Relaxed structures from a DFT study of these cases:
- the reaction C6H6N* + H2O → aniline + OH* at a full inhibitor layer of aniline (bound by aniline → C6H6N* + ½ H2; 2.0 per nm²) on bare W(110)
- H2O adsorbed on a full inhibitor layer of aniline (bound by aniline → C6H6N* + ½ H2; 2.0 per nm²) on bare W(110)

They can include metastable forms and reference structures, such as a clean host or a free molecule. Learned potentials proposed many of the starting structures, and made any amorphous part.

A slab (C18H20N3OW84), relaxed in r2SCAN+rVV10 with the first 42 atoms held:
126
Lattice="12.9382 0 0 -5.9863 11.47 0 0 0 25" pbc="T T F"
W 3.862 0.273 6
W 11.586 0.819 6
W 6.373 1.365 6
W 1.159 1.912 6
W 8.883 2.458 6
W 3.669 3.004 6
W -1.545 3.55 6
W 6.179 4.096 6
W 0.965 4.643 6
W 8.69 5.189 6
W 3.476 5.735 6
W -1.738 6.281 6
W 5.986 6.827 6
W 0.772 7.374 6
W 8.497 7.92 6
W 3.283 8.466 6
W -1.931 9.012 6
W 5.793 9.558 6
W 0.579 10.104 6
W -4.635 10.651 6
W 3.09 11.197 6
W 0 0 8.235
W 7.724 0.546 8.235
W 2.51 1.092 8.235
W 10.235 1.639 8.235
W 5.021 2.185 8.235
W -0.193 2.731 8.235
W 7.531 3.277 8.235
W 2.317 3.823 8.235
W 10.042 4.37 8.235
W 4.828 4.916 8.235
W -0.386 5.462 8.235
W 7.338 6.008 8.235
W 2.124 6.554 8.235
W -3.09 7.101 8.235
W 4.635 7.647 8.235
W -0.579 8.193 8.235
W 7.145 8.739 8.235
W 1.931 9.285 8.235
W -3.283 9.832 8.235
W 4.441 10.378 8.235
W -0.772 10.924 8.235
W 8.487 7.945 10.447
W 3.858 0.269 10.49
W 11.588 0.829 10.473
W 6.368 1.335 10.462
W 1.17 1.909 10.478
W 8.862 2.461 10.452
W 3.685 3.012 10.469
W -1.563 3.549 10.474
W 6.174 4.072 10.455
W 0.954 4.634 10.48
W 8.697 5.212 10.454
W 3.467 5.732 10.46
W -1.706 6.273 10.462
W 5.974 6.825 10.461
W 0.774 7.369 10.476
W 3.286 8.477 10.482
W -1.946 8.994 10.485
W 5.788 9.588 10.478
W 0.581 10.1 10.484
W -4.641 10.653 10.462
W 3.094 11.21 10.487
W 7.498 3.304 12.508
W 2.527 1.078 12.595
W 7.375 5.973 12.628
W -3.09 7.004 12.62
W 4.705 7.68 12.631
W 7.157 8.72 12.586
W 1.973 9.324 12.629
W -0.778 10.911 12.614
W 7.643 0.539 12.734
W 10.167 1.648 12.673
W -0.179 2.728 12.739
W 2.303 3.816 12.733
W 10.09 4.362 12.706
W 4.881 4.95 12.672
W -0.403 5.453 12.662
W 2.183 6.53 12.698
W -0.494 8.18 12.689
W 4.451 10.383 12.718
W 6.954 11.459 12.732
W 4.978 2.187 12.777
W -3.288 9.84 12.791
N 9.995 3.057 14.428
N -0.566 6.913 14.413
C 8.64 7.118 14.527
C 4.182 6.286 14.567
C -1.857 7.472 14.628
C -4.458 8.602 14.58
C 11.012 2.105 14.677
C 10.513 0.731 14.769
C 0.381 1.354 14.828
C 4.187 3.8 14.763
C 4.919 5.042 14.848
C 2.735 6.39 14.84
C -2.973 6.562 14.762
H 4.75 7.201 14.846
C 5.517 11.128 14.757
C -0.529 2.495 14.884
N 4.878 2.571 14.876
H 9.147 2.84 14.946
C 2.721 3.839 14.889
C 2.041 5.124 14.851
H 7.798 6.514 14.911
C -2.022 8.9 14.906
C 6.906 11.463 14.943
H 7.503 8.928 14.967
C -3.336 9.435 15.005
O 7.403 1.012 15.05
H 1.402 1.529 15.149
H 6.601 1.593 15.067
H 0.138 7.164 15.102
H 1.032 5.112 15.247
H -2.82 5.592 15.221
H 5.214 10.155 15.151
H 9.594 0.577 15.323
H -1.194 9.447 15.347
H 7.103 0.145 15.36
H 4.303 1.886 15.36
H 5.876 5.048 15.354
H -5.375 10.767 15.437
H 2.274 3.078 15.525
H 2.404 7.18 15.511
H -0.308 3.313 15.565
H -3.494 10.329 15.593

A slab (C18H20N3OW84), relaxed in r2SCAN+rVV10 with the first 42 atoms held:
126
Lattice="12.9382 0 0 -5.9863 11.47 0 0 0 25" pbc="T T F"
W 3.862 0.273 6
W 11.586 0.819 6
W 6.373 1.365 6
W 1.159 1.912 6
W 8.883 2.458 6
W 3.669 3.004 6
W -1.545 3.55 6
W 6.179 4.096 6
W 0.965 4.643 6
W 8.69 5.189 6
W 3.476 5.735 6
W -1.738 6.281 6
W 5.986 6.827 6
W 0.772 7.374 6
W 8.497 7.92 6
W 3.283 8.466 6
W -1.931 9.012 6
W 5.793 9.558 6
W 0.579 10.104 6
W -4.635 10.651 6
W 3.09 11.197 6
W 0 0 8.235
W 7.724 0.546 8.235
W 2.51 1.092 8.235
W 10.235 1.639 8.235
W 5.021 2.185 8.235
W -0.193 2.731 8.235
W 7.531 3.277 8.235
W 2.317 3.823 8.235
W 10.042 4.37 8.235
W 4.828 4.916 8.235
W -0.386 5.462 8.235
W 7.338 6.008 8.235
W 2.124 6.554 8.235
W -3.09 7.101 8.235
W 4.635 7.647 8.235
W -0.579 8.193 8.235
W 7.145 8.739 8.235
W 1.931 9.285 8.235
W -3.283 9.832 8.235
W 4.441 10.378 8.235
W -0.772 10.924 8.235
W 8.488 7.945 10.447
W 3.859 0.269 10.49
W 11.588 0.829 10.473
W 6.368 1.335 10.461
W 1.17 1.909 10.477
W 8.862 2.461 10.451
W 3.685 3.012 10.47
W -1.563 3.549 10.475
W 6.174 4.072 10.455
W 0.954 4.634 10.48
W 8.697 5.212 10.454
W 3.467 5.732 10.461
W -1.706 6.273 10.463
W 5.974 6.824 10.461
W 0.774 7.369 10.476
W 3.286 8.477 10.481
W -1.946 8.994 10.486
W 5.788 9.588 10.478
W 0.581 10.1 10.484
W -4.641 10.652 10.462
W 3.094 11.21 10.487
W 7.499 3.303 12.507
W 2.527 1.079 12.595
W 7.375 5.972 12.629
W -3.091 7.003 12.62
W 4.706 7.68 12.631
W 7.156 8.719 12.586
W 1.974 9.324 12.628
W -0.778 10.911 12.613
W 7.643 0.539 12.734
W 10.168 1.648 12.672
W -0.178 2.729 12.739
W 2.303 3.816 12.734
W 10.09 4.361 12.708
W 4.882 4.95 12.672
W -0.404 5.452 12.662
W 2.183 6.53 12.697
W -0.494 8.18 12.691
W 4.451 10.383 12.719
W 6.954 11.459 12.731
W 4.978 2.187 12.777
W -3.288 9.839 12.79
N 9.994 3.054 14.428
N -0.565 6.911 14.413
C 8.641 7.115 14.527
C 4.186 6.286 14.565
C -1.855 7.469 14.629
C -4.456 8.6 14.579
C 11.011 2.103 14.676
C 10.514 0.728 14.768
C 0.381 1.354 14.828
C 4.192 3.8 14.761
C 4.923 5.043 14.847
C 2.739 6.391 14.839
C -2.971 6.56 14.762
H 4.754 7.201 14.842
C 5.519 11.126 14.757
C -0.53 2.494 14.884
N 4.882 2.572 14.877
H 9.146 2.837 14.946
C 2.726 3.839 14.891
C 2.046 5.124 14.855
H 7.799 6.512 14.911
C -2.021 8.897 14.906
C 6.908 11.463 14.943
O 7.404 1.003 15.048
H 7.504 8.925 14.965
C -3.335 9.434 15.004
H 1.403 1.53 15.149
H 6.603 1.586 15.069
H 0.139 7.161 15.102
H -2.818 5.589 15.221
H 5.218 10.153 15.153
H 7.101 0.134 15.346
H 9.595 0.573 15.321
H 1.038 5.112 15.252
H -1.194 9.445 15.347
H 4.304 1.887 15.358
H 5.878 5.049 15.358
H -5.371 10.767 15.437
H 2.28 3.079 15.526
H 2.409 7.181 15.51
H -0.31 3.312 15.565
H -3.493 10.327 15.593

A slab (C12H13N2OW84), relaxed in r2SCAN+rVV10 with the first 42 atoms held:
112
Lattice="12.9382 0 0 -5.9863 11.47 0 0 0 25" pbc="T T F"
W 3.862 0.273 6
W 11.586 0.819 6
W 6.373 1.365 6
W 1.159 1.912 6
W 8.883 2.458 6
W 3.669 3.004 6
W -1.545 3.55 6
W 6.179 4.096 6
W 0.965 4.643 6
W 8.69 5.189 6
W 3.476 5.735 6
W -1.738 6.281 6
W 5.986 6.827 6
W 0.772 7.374 6
W 8.497 7.92 6
W 3.283 8.466 6
W -1.931 9.012 6
W 5.793 9.558 6
W 0.579 10.104 6
W -4.635 10.651 6
W 3.09 11.197 6
W 0 0 8.235
W 7.724 0.546 8.235
W 2.51 1.092 8.235
W 10.235 1.639 8.235
W 5.021 2.185 8.235
W -0.193 2.731 8.235
W 7.531 3.277 8.235
W 2.317 3.823 8.235
W 10.042 4.37 8.235
W 4.828 4.916 8.235
W -0.386 5.462 8.235
W 7.338 6.008 8.235
W 2.124 6.554 8.235
W -3.09 7.101 8.235
W 4.635 7.647 8.235
W -0.579 8.193 8.235
W 7.145 8.739 8.235
W 1.931 9.285 8.235
W -3.283 9.832 8.235
W 4.441 10.378 8.235
W -0.772 10.924 8.235
W 8.865 2.478 10.445
W 3.852 0.259 10.498
W 11.586 0.834 10.473
W 6.367 1.351 10.475
W 1.155 1.884 10.473
W 3.672 2.992 10.483
W -1.559 3.55 10.484
W 6.173 4.09 10.477
W 0.965 4.613 10.485
W 8.691 5.206 10.469
W 3.483 5.738 10.464
W -1.704 6.269 10.456
W 5.985 6.833 10.468
W 0.783 7.368 10.474
W 8.487 7.942 10.452
W 3.297 8.487 10.465
W -1.947 8.987 10.483
W 5.794 9.593 10.49
W 0.575 10.09 10.469
W -4.636 10.656 10.469
W 3.095 11.215 10.478
W 7.694 0.516 12.63
W 7.459 3.273 12.568
W 2.314 3.88 12.598
W 4.817 4.924 12.634
W 2.187 6.565 12.6
W -3.109 7.001 12.618
W 4.672 7.658 12.626
W 7.149 8.733 12.594
W 1.99 9.287 12.627
W -0.711 10.846 12.588
W 2.548 1.048 12.664
W 10.165 1.66 12.683
W 4.999 2.219 12.719
W -0.169 2.756 12.735
W 10.084 4.383 12.692
W -0.384 5.459 12.697
W 7.32 5.971 12.658
W -0.498 8.155 12.691
W 4.47 10.388 12.702
W 0.019 0.034 12.75
W -3.279 9.852 12.788
O 3.742 1.665 14.367
N 9.918 3.103 14.427
N -0.573 6.896 14.425
C 8.63 7.154 14.536
C -1.858 7.473 14.627
C -4.444 8.639 14.583
C 10.901 2.144 14.738
C 10.446 0.767 14.813
H 4.072 0.888 14.837
C -2.991 6.585 14.767
C 5.486 11.188 14.758
C 0.305 1.472 14.929
C -0.646 2.555 14.902
H 9.035 2.906 14.894
H 7.772 6.565 14.913
C -1.997 8.905 14.902
C 12.862 0.093 14.966
H 7.522 8.984 14.967
C -3.309 9.46 14.997
H 0.127 7.125 15.122
H -2.852 5.611 15.221
H 5.215 10.209 15.162
H 9.513 0.548 15.323
H 1.309 1.708 15.266
H -1.167 9.431 15.363
H -0.437 3.445 15.484
H -5.4 10.874 15.468
H -3.463 10.345 15.601

A slab (C12H13N2OW84), relaxed in r2SCAN+rVV10 with the first 42 atoms held:
112
Lattice="12.9382 0 0 -5.9863 11.47 0 0 0 25" pbc="T T F"
W 3.862 0.273 6
W 11.586 0.819 6
W 6.373 1.366 6
W 1.159 1.912 6
W 8.883 2.458 6
W 3.669 3.004 6
W -1.545 3.55 6
W 6.18 4.096 6
W 0.966 4.643 6
W 8.69 5.189 6
W 3.476 5.735 6
W -1.738 6.281 6
W 5.986 6.827 6
W 0.772 7.374 6
W 8.497 7.92 6
W 3.283 8.466 6
W -1.931 9.012 6
W 5.793 9.558 6
W 0.579 10.104 6
W -4.635 10.651 6
W 3.09 11.197 6
W 0 0 8.235
W 7.724 0.546 8.235
W 2.51 1.092 8.235
W 10.235 1.639 8.235
W 5.021 2.185 8.235
W -0.193 2.731 8.235
W 7.531 3.277 8.235
W 2.317 3.823 8.235
W 10.042 4.37 8.235
W 4.828 4.916 8.235
W -0.386 5.462 8.235
W 7.338 6.008 8.235
W 2.124 6.554 8.235
W -3.09 7.1 8.235
W 4.635 7.647 8.235
W -0.579 8.193 8.235
W 7.145 8.739 8.235
W 1.931 9.285 8.235
W -3.283 9.832 8.235
W 4.442 10.378 8.235
W -0.772 10.924 8.235
W 8.867 2.479 10.443
W 3.853 0.259 10.499
W 11.588 0.834 10.473
W 6.37 1.351 10.471
W 1.158 1.884 10.477
W 3.674 2.993 10.482
W -1.557 3.55 10.484
W 6.173 4.089 10.479
W 0.963 4.615 10.482
W 8.692 5.207 10.469
W 3.485 5.739 10.464
W -1.704 6.271 10.455
W 5.984 6.832 10.469
W 0.783 7.368 10.471
W 8.486 7.942 10.452
W 3.296 8.486 10.464
W -1.946 8.989 10.481
W 5.793 9.592 10.489
W 0.573 10.092 10.47
W -4.638 10.657 10.466
W 3.096 11.215 10.477
W 7.694 0.514 12.621
W 7.462 3.276 12.568
W 2.308 3.888 12.59
W 4.817 4.921 12.647
W 2.189 6.566 12.6
W -3.111 7.001 12.621
W 4.672 7.654 12.627
W 7.146 8.734 12.594
W 1.992 9.284 12.625
W -0.722 10.854 12.6
W 2.556 1.052 12.671
W 10.17 1.661 12.68
W 5.017 2.203 12.71
W -0.167 2.757 12.742
W 10.085 4.384 12.692
W -0.386 5.461 12.696
W 7.319 5.974 12.66
W -0.499 8.16 12.686
W 4.472 10.388 12.699
W 0.017 0.037 12.752
W -3.283 9.856 12.769
O 3.758 1.616 14.365
N 9.906 3.103 14.425
N -0.567 6.91 14.422
C 8.639 7.173 14.546
C -1.85 7.496 14.621
C -4.434 8.658 14.579
C 10.883 2.139 14.742
C 10.429 0.764 14.813
H 3.533 2.439 14.823
C -2.983 6.61 14.776
C 5.468 11.183 14.752
C 0.285 1.463 14.942
C -0.661 2.548 14.906
H 9.02 2.91 14.887
H 7.783 6.588 14.929
C -1.986 8.935 14.878
C 12.844 0.084 14.968
H 7.531 9.007 14.955
C -3.3 9.486 14.977
H 0.135 7.142 15.115
H -2.839 5.638 15.23
H 5.195 10.203 15.152
H 9.492 0.541 15.313
H 1.282 1.689 15.299
H -1.161 9.471 15.338
H -0.455 3.437 15.493
H -3.442 10.396 15.546
H -5.422 10.867 15.479
